Relaxed structures from a DFT study of O on C's site at the Si core of the basal 30° Shockley partial in SiC (P63mc)

They can include metastable forms and reference structures, such as a clean host or a free molecule. Learned potentials proposed many of the starting structures, and made any amorphous part.

The defect in the dipole's cell (C447OSi448), relaxed in r2SCAN:
896
Lattice="19.1785 -20.1684 -0.681 18.2296 20.1684 0.7312 0 0 12.3107" pbc="T T T"
C 20.744 -0.306 0.03
Si 11.87 0.264 0.048
Si 17.154 0.312 0.038
Si 20.837 -2.194 0.148
C 15.402 -0.329 0.091
C 17.262 -17.958 0.187
Si 20.83 -17.334 0.193
C 20.884 -15.444 0.247
Si 19.111 -4.726 0.236
C 19.066 -2.83 0.167
C 24.443 -2.792 0.199
Si 15.496 -2.218 0.197
Si 26.207 -2.107 0.211
C 15.547 -15.435 0.277
Si 19.109 -14.81 0.256
C 19.139 -12.915 0.288
C 24.5 -12.93 0.316
Si 15.582 -12.288 0.319
Si 20.923 -12.292 0.292
C 15.591 -10.403 0.322
C 20.931 -10.4 0.306
Si 17.368 -9.772 0.302
Si 22.713 -9.766 0.329
C 17.362 -7.879 0.288
C 22.706 -7.864 0.326
Si 15.583 -7.26 0.3
Si 20.92 -7.243 0.292
C 15.564 -5.374 0.274
C 20.902 -5.349 0.254
Si 13.784 -4.755 0.312
Si 24.478 -4.691 0.293
C 13.746 -2.861 0.277
Si 10.25 -2.317 0.337
C 13.803 -12.903 0.355
C 10.256 -10.387 0.42
C 26.287 -10.407 0.391
Si 12.036 -9.772 0.37
C 12.033 -7.89 0.354
Si 10.253 -7.283 0.414
Si 26.285 -7.212 0.406
C 10.249 -5.411 0.42
C 26.282 -5.295 0.38
Si 28.07 -9.772 0.456
C 28.065 -7.858 0.485
Si 8.479 -4.783 0.494
C 8.486 -2.905 0.534
C 31.665 -5.349 0.602
Si 29.886 -4.695 0.552
C 29.916 -2.796 0.616
Si 4.995 -2.221 0.649
Si 8.666 0.247 0.591
C 3.216 -2.844 0.664
Si 31.735 -2.188 0.695
C 5.07 -0.328 0.747
C 31.848 -0.294 0.835
Si 3.32 0.311 0.776
Si 35.411 0.32 0.835
Si 30.093 0.349 0.899
C 3.421 2.201 0.872
Si 7.048 2.785 0.938
C 8.847 2.114 0.99
C 30.191 2.245 1.005
Si 33.731 2.844 0.953
C 7.089 4.683 0.997
Si 5.301 5.335 0.965
Si 7.111 7.857 1.044
Si 28.471 2.971 1.103
C 28.486 4.833 1.14
Si 10.698 5.294 1.124
Si 32.012 5.374 1.058
C 10.69 7.209 1.127
C 24.989 2.355 1.238
Si 26.707 5.427 1.224
C 26.706 7.304 1.222
Si 12.472 7.851 1.208
Si 28.486 7.908 1.162
C 12.463 9.752 1.219
Si 24.925 10.403 1.221
C 24.927 12.284 1.219
Si 25.224 0.496 1.32
Si 23.218 2.898 1.344
C 12.498 4.682 1.26
C 23.173 4.777 1.31
Si 16.079 5.349 1.328
Si 21.4 5.384 1.336
C 16.053 7.245 1.284
C 21.379 7.273 1.305
Si 17.828 7.876 1.303
Si 23.151 7.903 1.278
C 17.817 9.766 1.291
C 23.148 9.781 1.261
Si 14.247 10.389 1.263
Si 19.595 10.4 1.29
C 14.249 12.291 1.283
C 19.601 12.294 1.298
Si 12.468 12.923 1.252
Si 17.825 12.915 1.308
Si 23.157 12.911 1.266
C 17.848 14.805 1.339
C 23.172 14.793 1.299
Si 16.076 15.438 1.34
Si 21.407 15.432 1.335
C 14.343 2.189 1.424
C 19.713 2.217 1.427
Si 12.526 2.784 1.355
Si 17.923 2.837 1.427
C 17.868 4.726 1.357
C 16.125 17.334 1.401
Si 17.915 17.964 1.416
Si 19.827 0.322 1.544
C 17.994 19.859 1.494
C 18.075 -0.32 1.581
C 23.473 -0.267 1.56
Si 14.457 0.298 1.603
C 19.925 -17.96 1.717
Si 18.16 -17.33 1.734
C 16.401 -2.845 1.735
C 21.762 -2.807 1.709
Si 18.16 -2.208 1.692
Si 23.547 -2.164 1.713
C 12.666 -0.351 1.696
C 18.211 -15.44 1.788
Si 16.442 -14.806 1.816
Si 21.79 -14.817 1.796
C 16.469 -12.913 1.849
C 21.817 -12.918 1.828
Si 18.249 -12.291 1.832
C 18.259 -10.402 1.84
Si 20.038 -9.769 1.841
C 14.695 -7.88 1.847
C 20.031 -7.873 1.83
Si 18.249 -7.252 1.82
C 18.229 -5.363 1.785
C 23.586 -5.342 1.83
Si 16.445 -4.738 1.795
Si 21.793 -4.711 1.786
Si 12.831 -2.234 1.808
Si 12.921 -12.275 1.905
Si 23.605 -12.297 1.853
C 12.926 -10.397 1.901
C 23.609 -10.4 1.874
Si 14.701 -9.771 1.864
Si 25.393 -9.765 1.92
C 25.388 -7.853 1.931
Si 12.913 -7.265 1.882
Si 23.597 -7.236 1.869
C 12.895 -5.378 1.867
Si 11.114 -4.757 1.942
Si 27.178 -4.649 1.93
C 27.166 -2.677 1.886
Si 9.363 -9.772 1.968
C 9.361 -7.896 1.958
Si 7.588 -7.274 2.018
Si 28.96 -7.224 2.041
C 7.597 -5.399 2.043
C 11.069 -2.831 1.95
C 28.964 -5.312 2.061
Si 5.837 -4.749 2.103
Si 7.664 -2.259 2.116
Si 27.518 0.613 2.141
Si 32.574 -4.722 2.163
C 5.874 -2.855 2.162
C 32.62 -2.825 2.229
Si 2.343 -2.209 2.214
Si 29.017 -2.146 2.159
C 7.824 -0.367 2.195
Si 34.42 -2.201 2.266
C 2.414 -0.314 2.292
Si 0.66 0.318 2.313
Si 6.022 0.286 2.276
C 29.158 -0.279 2.436
C 34.504 -0.306 2.361
Si 32.739 0.328 2.393
C 6.123 2.173 2.444
Si 4.341 2.818 2.429
C 32.833 2.218 2.486
Si 31.078 2.859 2.549
C 4.392 4.711 2.487
Si 9.781 2.725 2.62
C 9.791 4.643 2.627
C 31.118 4.749 2.601
Si 8 5.306 2.561
C 8.007 7.218 2.588
C 27.605 2.384 2.666
Si 29.363 5.417 2.676
C 29.373 7.296 2.692
Si 9.792 7.846 2.655
C 9.786 9.751 2.684
Si 11.567 10.391 2.749
Si 25.845 2.917 2.785
C 25.819 4.795 2.786
Si 13.396 5.327 2.8
Si 24.052 5.402 2.835
C 13.376 7.229 2.762
C 18.721 7.255 2.849
C 24.04 7.287 2.814
Si 15.154 7.865 2.811
Si 20.493 7.886 2.844
Si 25.815 7.907 2.768
C 15.143 9.758 2.807
C 20.484 9.772 2.828
C 25.814 9.781 2.752
Si 16.924 10.394 2.828
Si 22.26 10.405 2.805
C 11.565 12.301 2.776
C 16.929 12.291 2.842
C 22.265 12.293 2.808
Si 15.149 12.915 2.831
Si 20.493 12.916 2.837
C 11.608 2.135 2.897
C 22.37 2.232 2.913
Si 20.586 2.848 2.948
C 15.193 4.712 2.868
C 20.53 4.736 2.889
Si 18.748 5.36 2.889
C 15.172 14.808 2.863
C 20.513 14.802 2.869
Si 18.745 15.436 2.887
C 18.79 17.33 2.944
Si 22.496 0.34 3.049
C 17.042 2.205 2.976
Si 15.242 2.823 2.951
C 15.411 -0.334 3.134
C 20.735 -0.308 3.097
Si 17.159 0.31 3.091
C 19.062 -2.831 3.244
Si 20.83 -2.197 3.222
C 17.262 -17.958 3.262
Si 20.832 -17.335 3.268
C 20.885 -15.444 3.324
Si 19.11 -14.811 3.332
C 15.565 -5.375 3.348
C 20.9 -5.354 3.328
Si 19.11 -4.728 3.313
C 13.747 -2.866 3.333
C 24.448 -2.821 3.299
Si 15.497 -2.222 3.26
Si 11.794 0.254 3.296
C 15.548 -15.435 3.353
C 13.804 -12.904 3.432
C 19.139 -12.915 3.365
C 24.498 -12.927 3.394
Si 15.583 -12.288 3.394
Si 20.923 -12.292 3.369
C 15.591 -10.403 3.397
C 20.931 -10.401 3.383
Si 12.035 -9.773 3.446
Si 17.368 -9.772 3.379
Si 22.713 -9.768 3.406
C 12.033 -7.891 3.431
C 17.363 -7.879 3.363
C 22.706 -7.867 3.404
Si 15.583 -7.26 3.376
Si 20.919 -7.246 3.368
Si 13.785 -4.757 3.384
Si 24.471 -4.715 3.375
Si 26.24 -2.253 3.447
C 10.255 -10.388 3.498
C 26.287 -10.409 3.468
Si 28.07 -9.774 3.533
Si 10.252 -7.285 3.482
Si 26.285 -7.223 3.482
C 10.248 -5.414 3.49
C 26.281 -5.311 3.462
C 28.067 -7.862 3.562
Si 8.476 -4.789 3.582
Si 29.885 -4.702 3.634
C 8.474 -2.916 3.645
Si 10.23 -2.316 3.597
O 26.087 -0.605 3.625
C 31.665 -5.352 3.679
C 3.217 -2.844 3.736
C 29.918 -2.803 3.699
Si 4.997 -2.221 3.718
Si 31.731 -2.187 3.773
C 5.079 -0.327 3.791
Si 3.325 0.311 3.832
Si 8.593 0.262 3.841
C 31.817 -0.293 3.915
Si 35.411 0.32 3.909
C 3.424 2.201 3.946
Si 30.04 0.35 3.981
Si 7.034 2.801 4.023
Si 33.73 2.845 4.027
Si 5.298 5.34 4.043
C 8.812 2.137 4.086
C 30.187 2.236 4.091
C 7.081 4.693 4.076
Si 32.013 5.373 4.133
Si 7.11 7.856 4.121
C 10.219 -0.506 4.16
Si 28.46 2.92 4.198
C 28.478 4.798 4.226
Si 10.7 5.294 4.198
C 10.69 7.208 4.202
Si 28.484 7.908 4.239
C 12.504 4.686 4.33
Si 26.707 5.414 4.302
C 26.707 7.295 4.299
Si 12.473 7.849 4.285
C 12.464 9.75 4.295
C 23.148 9.778 4.338
Si 14.247 10.388 4.34
Si 24.925 10.403 4.298
C 24.927 12.284 4.295
Si 12.469 12.921 4.33
Si 23.157 12.911 4.342
C 25.02 2.174 4.353
Si 12.539 2.794 4.426
Si 23.238 2.841 4.432
C 17.867 4.724 4.435
C 23.191 4.737 4.39
Si 16.078 5.347 4.406
Si 21.41 5.366 4.415
C 16.052 7.244 4.362
C 21.386 7.261 4.383
Si 17.828 7.875 4.381
Si 23.153 7.898 4.355
C 17.816 9.765 4.369
Si 19.595 10.4 4.368
C 14.25 12.29 4.361
C 19.601 12.293 4.375
Si 17.825 12.915 4.385
C 17.849 14.805 4.417
C 23.172 14.794 4.371
Si 16.076 15.438 4.416
Si 21.407 15.432 4.41
C 14.36 2.19 4.495
C 19.711 2.214 4.503
Si 17.921 2.834 4.504
C 16.126 17.333 4.475
Si 17.916 17.963 4.493
C 23.357 -0.319 4.621
Si 19.813 0.319 4.616
Si 25.094 0.277 4.646
C 17.994 19.859 4.571
C 18.054 -0.32 4.657
Si 14.541 0.297 4.664
C 19.928 -17.961 4.793
Si 18.162 -17.331 4.809
C 16.389 -2.842 4.813
C 21.729 -2.833 4.787
Si 18.151 -2.209 4.768
Si 23.497 -2.205 4.793
C 12.851 -0.367 4.752
C 18.212 -15.441 4.865
Si 16.442 -14.806 4.893
Si 21.786 -14.814 4.874
C 16.468 -12.912 4.926
C 21.815 -12.916 4.906
Si 18.249 -12.291 4.909
Si 23.604 -12.298 4.931
C 18.258 -10.402 4.917
Si 14.706 -9.776 4.941
Si 20.037 -9.77 4.919
C 14.706 -7.893 4.924
C 20.03 -7.873 4.908
Si 18.247 -7.253 4.897
Si 23.596 -7.242 4.95
C 12.929 -5.417 4.944
C 18.225 -5.364 4.862
C 23.579 -5.349 4.913
Si 16.439 -4.737 4.873
Si 21.781 -4.727 4.865
Si 12.877 -2.261 4.882
Si 12.922 -12.274 4.98
C 12.927 -10.395 4.978
C 23.608 -10.401 4.953
Si 9.364 -9.768 5.045
Si 25.393 -9.768 4.999
C 9.364 -7.888 5.036
C 25.387 -7.857 5.01
Si 12.93 -7.285 4.959
Si 11.155 -4.836 5.016
Si 27.195 -4.705 5.03
C 11.169 -3.007 5.02
C 27.209 -2.807 4.985
Si 7.587 -7.276 5.097
Si 28.969 -7.24 5.121
C 7.589 -5.403 5.123
C 28.98 -5.342 5.143
Si 5.827 -4.755 5.181
Si 32.578 -4.725 5.238
C 5.842 -2.869 5.242
Si 7.601 -2.251 5.198
Si 29.02 -2.166 5.244
C 32.628 -2.829 5.301
Si 2.35 -2.209 5.291
Si 34.425 -2.202 5.339
C 7.613 -0.358 5.295
C 2.433 -0.314 5.367
C 34.51 -0.306 5.43
Si 0.669 0.317 5.389
Si 5.926 0.302 5.368
C 29.141 -0.278 5.513
Si 32.751 0.329 5.454
C 6.099 2.187 5.525
Si 4.33 2.83 5.509
C 32.838 2.219 5.559
Si 31.085 2.86 5.621
C 4.386 4.718 5.565
Si 8.002 5.307 5.637
Si 9.8 2.738 5.688
C 9.797 4.65 5.703
C 31.121 4.75 5.676
Si 29.367 5.42 5.743
C 8.007 7.218 5.666
Si 9.793 7.844 5.733
C 27.588 2.36 5.756
C 13.374 7.226 5.84
C 29.376 7.297 5.763
Si 25.816 7.906 5.842
C 9.787 9.749 5.762
C 25.814 9.781 5.828
Si 11.57 10.386 5.827
C 10.245 -0.515 5.9
Si 25.838 2.905 5.874
C 15.191 4.711 5.948
C 25.817 4.781 5.856
Si 13.394 5.324 5.881
Si 24.051 5.395 5.912
C 18.722 7.254 5.926
C 24.041 7.281 5.89
Si 15.153 7.863 5.889
Si 20.494 7.883 5.919
C 15.142 9.757 5.885
C 20.485 9.77 5.903
Si 16.924 10.393 5.905
Si 22.261 10.404 5.882
C 11.572 12.291 5.854
C 16.929 12.29 5.919
C 22.266 12.294 5.885
Si 15.15 12.914 5.909
Si 20.493 12.916 5.914
C 15.175 14.806 5.94
C 20.515 14.803 5.946
C 11.639 2.153 5.957
C 22.365 2.221 6
Si 15.239 2.821 6.031
Si 20.583 2.845 6.026
C 20.531 4.733 5.967
Si 18.748 5.36 5.965
Si 18.747 15.437 5.964
C 18.793 17.331 6.021
Si 22.452 0.327 6.137
C 17.039 2.205 6.057
C 15.401 -0.33 6.244
C 20.707 -0.316 6.177
C 25.942 -0.304 6.167
Si 11.871 0.264 6.203
Si 17.152 0.311 6.188
Si 27.586 0.547 6.159
C 17.263 -17.958 6.338
Si 20.83 -17.334 6.347
C 19.052 -2.836 6.322
Si 20.816 -2.205 6.302
C 15.549 -15.435 6.43
C 20.883 -15.444 6.402
Si 19.109 -14.811 6.411
C 19.138 -12.915 6.443
Si 20.923 -12.293 6.447
C 17.363 -7.879 6.442
Si 20.918 -7.249 6.448
C 15.564 -5.375 6.429
C 20.896 -5.359 6.41
Si 19.105 -4.731 6.392
C 13.745 -2.862 6.431
C 24.431 -2.817 6.37
Si 15.496 -2.219 6.351
Si 26.212 -2.163 6.421
C 13.804 -12.902 6.508
C 24.5 -12.93 6.472
Si 15.583 -12.288 6.473
C 15.592 -10.403 6.477
C 20.93 -10.401 6.461
C 26.287 -10.41 6.547
Si 12.036 -9.772 6.525
Si 17.368 -9.772 6.457
Si 22.712 -9.768 6.486
C 12.033 -7.89 6.509
C 22.705 -7.868 6.485
Si 15.583 -7.26 6.454
C 26.276 -5.327 6.547
Si 13.784 -4.755 6.467
Si 24.472 -4.713 6.455
Si 10.251 -2.317 6.492
C 10.255 -10.388 6.574
Si 28.071 -9.777 6.612
C 28.067 -7.867 6.641
Si 10.253 -7.283 6.569
Si 26.282 -7.231 6.566
C 10.25 -5.411 6.575
Si 8.479 -4.783 6.649
Si 29.896 -4.71 6.71
C 8.486 -2.905 6.69
Si 8.666 0.247 6.747
C 31.673 -5.356 6.757
C 3.216 -2.844 6.819
C 29.941 -2.812 6.771
Si 4.995 -2.221 6.804
Si 31.751 -2.195 6.847
C 5.07 -0.328 6.903
Si 3.32 0.311 6.931
C 31.873 -0.3 6.983
Si 35.412 0.32 6.983
C 3.421 2.201 7.027
Si 30.135 0.339 7.052
C 8.847 2.113 7.145
Si 7.049 2.785 7.094
Si 33.733 2.844 7.103
Si 5.301 5.335 7.12
C 30.198 2.24 7.163
C 7.089 4.682 7.152
Si 32.015 5.375 7.209
Si 7.11 7.855 7.2
Si 28.479 2.971 7.272
C 28.489 4.829 7.297
Si 10.698 5.294 7.279
C 10.69 7.208 7.282
Si 28.486 7.908 7.313
C 12.499 4.682 7.415
Si 26.708 5.418 7.375
C 16.052 7.245 7.439
C 26.707 7.297 7.372
Si 12.473 7.849 7.363
Si 23.153 7.898 7.432
C 12.465 9.749 7.374
C 17.817 9.765 7.446
C 23.148 9.778 7.415
Si 14.248 10.387 7.418
Si 19.595 10.399 7.444
Si 24.925 10.403 7.375
C 14.253 12.288 7.439
C 24.927 12.284 7.374
Si 12.473 12.917 7.407
Si 23.156 12.911 7.421
C 24.994 2.251 7.457
Si 12.526 2.784 7.51
Si 23.223 2.865 7.52
C 17.867 4.725 7.512
C 23.181 4.753 7.469
Si 16.078 5.349 7.483
Si 21.404 5.373 7.493
C 21.383 7.265 7.461
Si 17.828 7.876 7.458
C 19.601 12.293 7.452
Si 17.825 12.915 7.462
C 17.849 14.805 7.494
C 23.172 14.793 7.454
Si 16.077 15.438 7.494
Si 21.407 15.432 7.49
Si 25.065 0.353 7.646
C 14.344 2.189 7.579
C 19.708 2.215 7.581
Si 17.92 2.836 7.582
C 16.126 17.333 7.552
Si 17.916 17.963 7.569
C 17.995 19.859 7.645
C 18.061 -0.323 7.736
C 23.336 -0.302 7.706
Si 19.806 0.32 7.699
Si 18.152 -2.211 7.848
Si 14.458 0.298 7.758
C 19.925 -17.961 7.872
Si 18.16 -17.331 7.888
C 18.211 -15.441 7.943
C 18.226 -5.366 7.942
Si 21.782 -4.722 7.943
C 16.396 -2.847 7.891
C 21.729 -2.827 7.864
Si 23.499 -2.186 7.868
C 12.668 -0.352 7.851
Si 16.442 -14.807 7.971
Si 21.789 -14.818 7.951
C 16.468 -12.913 8.004
C 21.816 -12.919 7.984
Si 18.249 -12.291 7.987
Si 23.604 -12.298 8.009
C 18.258 -10.403 7.995
C 23.608 -10.402 8.03
Si 14.703 -9.77 8.019
Si 20.037 -9.77 7.997
C 14.696 -7.879 8.002
C 20.03 -7.874 7.988
Si 12.914 -7.264 8.036
Si 18.248 -7.254 7.976
Si 23.596 -7.238 8.03
C 12.896 -5.378 8.022
C 23.58 -5.342 7.994
Si 16.443 -4.739 7.951
C 27.21 -2.738 8.012
Si 12.831 -2.234 7.964
Si 12.924 -12.271 8.058
C 12.928 -10.394 8.056
Si 9.364 -9.77 8.122
Si 25.392 -9.769 8.078
C 9.362 -7.895 8.113
C 25.385 -7.86 8.092
Si 11.115 -4.757 8.098
Si 27.192 -4.67 8.086
C 11.069 -2.831 8.106
Si 7.588 -7.274 8.173
Si 28.966 -7.233 8.197
C 7.597 -5.398 8.198
C 28.976 -5.329 8.218
Si 5.837 -4.749 8.258
Si 32.58 -4.725 8.318
C 5.874 -2.855 8.317
Si 7.664 -2.259 8.271
Si 29.055 -2.166 8.309
C 32.631 -2.828 8.383
Si 2.343 -2.209 8.37
Si 34.428 -2.202 8.42
C 7.824 -0.367 8.35
C 2.413 -0.314 8.447
Si 6.022 0.286 8.432
C 34.52 -0.307 8.513
Si 0.659 0.318 8.468
Si 32.764 0.329 8.544
Si 27.646 0.558 8.505
C 29.28 -0.298 8.6
C 6.123 2.173 8.6
C 32.843 2.22 8.638
Si 4.34 2.818 8.584
C 4.391 4.711 8.643
Si 31.092 2.865 8.702
Si 8 5.306 8.716
C 8.007 7.218 8.743
C 27.621 2.382 8.835
Si 9.781 2.725 8.776
C 9.791 4.643 8.782
C 31.125 4.754 8.753
Si 29.373 5.43 8.826
C 29.377 7.305 8.842
Si 9.792 7.845 8.812
C 9.787 9.749 8.841
C 25.829 4.802 8.935
C 13.375 7.228 8.917
Si 25.817 7.91 8.918
C 25.814 9.783 8.904
Si 11.569 10.387 8.904
C 11.57 12.294 8.932
Si 25.853 2.931 8.956
C 15.192 4.712 9.023
C 20.526 4.738 9.045
Si 13.396 5.327 8.956
Si 18.745 5.362 9.043
Si 24.054 5.403 8.989
C 18.72 7.256 9.004
C 24.042 7.287 8.968
Si 15.154 7.864 8.966
Si 20.492 7.886 8.997
C 15.143 9.757 8.963
C 20.484 9.772 8.981
Si 16.924 10.394 8.983
Si 22.26 10.405 8.959
C 16.93 12.29 8.997
C 22.265 12.293 8.962
Si 15.151 12.914 8.987
Si 20.493 12.916 8.992
C 15.176 14.806 9.019
C 20.513 14.803 9.024
Si 18.745 15.436 9.042
C 26.067 -0.243 9.147
C 11.609 2.134 9.052
C 17.041 2.205 9.131
C 22.353 2.232 9.079
Si 15.242 2.823 9.106
Si 20.576 2.85 9.105
C 18.789 17.33 9.099
Si 22.438 0.337 9.216
C 15.41 -0.334 9.292
C 20.698 -0.312 9.259
Si 17.157 0.31 9.251
C 17.264 -17.958 9.418
Si 20.831 -17.335 9.424
C 19.053 -2.835 9.402
C 24.453 -2.788 9.436
Si 15.496 -2.222 9.418
Si 20.816 -2.2 9.381
C 15.549 -15.435 9.509
C 20.884 -15.444 9.48
Si 19.109 -14.811 9.488
C 19.138 -12.915 9.521
C 24.498 -12.927 9.549
Si 20.923 -12.292 9.524
C 20.93 -10.4 9.539
Si 17.368 -9.772 9.535
C 17.363 -7.879 9.52
Si 15.584 -7.26 9.533
Si 20.918 -7.246 9.526
C 15.565 -5.375 9.505
C 20.897 -5.355 9.488
Si 13.785 -4.757 9.54
Si 19.106 -4.73 9.471
Si 24.481 -4.692 9.528
C 13.746 -2.866 9.49
Si 26.24 -2.114 9.466
Si 11.795 0.254 9.452
C 13.804 -12.901 9.587
Si 15.583 -12.288 9.55
C 15.592 -10.403 9.552
C 26.287 -10.409 9.625
Si 12.038 -9.77 9.601
Si 22.712 -9.767 9.563
C 12.034 -7.889 9.586
C 22.704 -7.866 9.563
Si 10.253 -7.284 9.637
Si 26.285 -7.218 9.638
C 10.248 -5.414 9.645
C 26.282 -5.306 9.613
C 10.257 -10.382 9.652
Si 28.07 -9.774 9.69
C 28.066 -7.862 9.718
Si 8.476 -4.789 9.738
C 31.671 -5.355 9.834
Si 29.894 -4.706 9.789
C 8.474 -2.916 9.8
Si 10.23 -2.316 9.753
C 3.216 -2.844 9.891
C 29.938 -2.811 9.853
Si 4.996 -2.221 9.874
Si 31.748 -2.188 9.929
C 5.079 -0.327 9.946
Si 3.324 0.311 9.988
Si 8.593 0.262 9.996
C 31.872 -0.294 10.074
Si 35.415 0.32 10.068
Si 30.123 0.354 10.132
C 3.423 2.2 10.102
C 8.812 2.137 10.241
C 30.206 2.247 10.241
Si 7.034 2.801 10.178
Si 33.734 2.845 10.184
C 7.081 4.693 10.232
Si 5.298 5.34 10.199
C 10.219 -0.506 10.315
Si 28.483 2.96 10.342
Si 32.015 5.376 10.289
Si 7.11 7.856 10.278
C 28.492 4.828 10.372
Si 10.7 5.294 10.354
Si 26.718 5.438 10.449
C 10.691 7.208 10.359
C 26.711 7.312 10.448
Si 12.473 7.849 10.441
Si 28.489 7.916 10.392
C 24.994 2.275 10.511
C 12.504 4.686 10.486
C 23.18 4.762 10.544
C 16.051 7.244 10.517
C 21.382 7.269 10.538
Si 17.827 7.876 10.536
Si 23.152 7.903 10.509
C 12.464 9.75 10.452
C 17.816 9.765 10.524
C 23.148 9.782 10.492
Si 14.248 10.388 10.496
Si 19.595 10.401 10.522
Si 24.926 10.404 10.453
C 14.252 12.289 10.516
C 19.601 12.294 10.53
C 24.928 12.285 10.45
Si 12.471 12.919 10.485
Si 17.825 12.915 10.541
Si 23.157 12.911 10.497
C 23.172 14.794 10.527
Si 25.114 0.382 10.619
Si 12.539 2.794 10.582
Si 23.223 2.875 10.589
C 17.865 4.725 10.591
Si 16.076 5.347 10.561
Si 21.403 5.378 10.569
C 17.849 14.805 10.573
Si 16.077 15.438 10.573
Si 21.407 15.432 10.566
C 16.126 17.333 10.634
Si 17.916 17.963 10.65
C 23.369 -0.283 10.747
C 14.36 2.19 10.651
C 19.706 2.216 10.662
Si 17.917 2.835 10.661
C 17.996 19.858 10.728
C 18.054 -0.319 10.822
Si 14.541 0.297 10.822
Si 19.812 0.322 10.784
C 21.741 -2.818 10.936
Si 18.151 -2.208 10.929
Si 23.511 -2.167 10.931
C 12.851 -0.366 10.908
C 19.928 -17.961 10.95
Si 18.161 -17.331 10.967
C 18.211 -15.441 11.022
Si 16.442 -14.807 11.05
Si 21.786 -14.813 11.03
C 18.225 -5.363 11.021
Si 16.439 -4.737 11.03
Si 21.787 -4.715 11.018
C 16.389 -2.841 10.971
Si 12.877 -2.261 11.038
C 16.468 -12.912 11.082
C 21.815 -12.916 11.062
Si 12.923 -12.271 11.137
Si 18.249 -12.291 11.065
Si 23.604 -12.297 11.087
C 12.929 -10.393 11.134
C 18.258 -10.402 11.073
C 23.609 -10.4 11.108
Si 14.707 -9.776 11.097
Si 20.037 -9.769 11.075
C 14.706 -7.892 11.08
C 20.03 -7.872 11.066
Si 12.931 -7.284 11.115
Si 18.246 -7.252 11.055
Si 23.598 -7.232 11.104
C 12.929 -5.417 11.1
C 23.585 -5.334 11.065
C 27.203 -2.733 11.082
Si 9.366 -9.766 11.201
Si 25.393 -9.763 11.155
C 9.364 -7.887 11.192
C 25.388 -7.85 11.167
Si 11.155 -4.836 11.172
Si 27.19 -4.658 11.157
C 11.169 -3.007 11.175
Si 7.587 -7.275 11.252
Si 28.964 -7.229 11.274
C 7.589 -5.403 11.278
C 28.972 -5.325 11.294
Si 5.827 -4.755 11.337
Si 32.577 -4.723 11.396
C 5.842 -2.869 11.397
Si 7.601 -2.251 11.353
Si 2.35 -2.209 11.448
Si 29.026 -2.148 11.375
C 32.626 -2.827 11.464
Si 34.425 -2.201 11.5
C 7.613 -0.358 11.45
C 2.432 -0.314 11.524
Si 0.668 0.316 11.547
Si 5.926 0.302 11.523
C 29.193 -0.265 11.62
C 34.517 -0.307 11.595
Si 32.76 0.33 11.625
C 6.098 2.187 11.68
C 32.842 2.22 11.719
Si 4.33 2.83 11.664
C 4.385 4.718 11.721
Si 9.8 2.738 11.843
Si 31.091 2.865 11.78
C 31.123 4.754 11.833
Si 8.002 5.307 11.793
C 8.008 7.218 11.821
C 27.59 2.42 11.869
C 9.797 4.65 11.859
Si 29.37 5.43 11.901
C 29.376 7.305 11.92
Si 9.793 7.845 11.889
C 9.787 9.751 11.918
Si 25.84 2.981 11.996
C 25.825 4.836 12
Si 13.394 5.324 12.037
C 13.374 7.227 11.996
C 24.039 7.297 12.045
Si 15.153 7.864 12.045
Si 25.817 7.912 11.998
C 15.142 9.757 12.041
C 25.816 9.786 11.984
Si 11.569 10.389 11.982
Si 22.261 10.406 12.037
C 11.568 12.297 12.009
C 22.267 12.295 12.04
C 10.245 -0.515 12.055
C 25.984 -0.27 12.098
Si 27.629 0.589 12.148
C 11.639 2.153 12.112
C 15.191 4.712 12.104
C 20.528 4.739 12.121
Si 18.746 5.362 12.12
Si 24.049 5.418 12.064
C 18.72 7.256 12.081
Si 20.491 7.889 12.075
C 20.484 9.774 12.059
Si 16.924 10.394 12.061
C 16.929 12.291 12.075
Si 15.15 12.914 12.065
Si 20.493 12.917 12.07
C 15.174 14.807 12.097
C 20.515 14.804 12.101
Si 18.746 15.437 12.12
C 17.039 2.206 12.214
C 22.362 2.237 12.151
Si 15.238 2.822 12.187
Si 20.581 2.849 12.181
C 18.793 17.331 12.178
Si 22.507 0.346 12.292
